Relaxed surfaces of PtZn (P4/mmm)

Miller indices refer to the conventional cell with roughly a = 2.9 Å, c = 3.5 Å. A slab's termination, or an adsorbate's site, needn't be the most stable one. Unless it was free, the lattice is the bulk crystal's, which may come from another functional.

A (102) slab (22 Pt and 22 Zn atoms), relaxed in r2SCAN:
44
Lattice="2.855 0 0 0 13.3647 0 0 0 30.534" pbc="T T F"
Zn 1.427 0.211 7.336
Pt 0 8.478 8.008
Pt 0 2.13 8.104
Zn 1.427 4.202 8.466
Zn 1.427 10.515 8.492
Pt 0 12.563 9.207
Pt 0 6.091 9.383
Zn 1.427 1.421 10.128
Zn 1.427 8.205 10.116
Pt 0 3.594 10.785
Pt 0 10.317 10.895
Zn 1.427 5.71 11.55
Zn 1.427 12.438 11.518
Pt 0 1.17 12.312
Pt 0 7.84 12.314
Zn 1.427 3.3 13.016
Zn 1.427 9.966 13.065
Pt 0 5.406 13.776
Pt 0 12.099 13.77
Zn 1.427 0.851 14.538
Zn 1.427 7.521 14.541
Pt 0 2.97 15.267
Pt 0 9.653 15.267
Zn 1.427 5.09 15.996
Zn 1.427 11.784 15.993
Pt 0 0.534 16.758
Pt 0 7.206 16.764
Zn 1.427 2.641 17.518
Zn 1.427 9.339 17.469
Pt 0 4.77 18.222
Pt 0 11.465 18.22
Zn 1.427 0.23 18.984
Zn 1.427 6.868 19.016
Pt 0 8.989 19.639
Pt 0 2.346 19.749
Zn 1.427 4.519 20.406
Zn 1.427 11.1 20.418
Pt 0 13.214 21.151
Pt 0 6.742 21.327
Zn 1.427 8.79 22.042
Zn 1.427 1.738 22.068
Pt 0 3.811 22.43
Pt 0 10.827 22.526
Zn 1.427 5.729 23.198
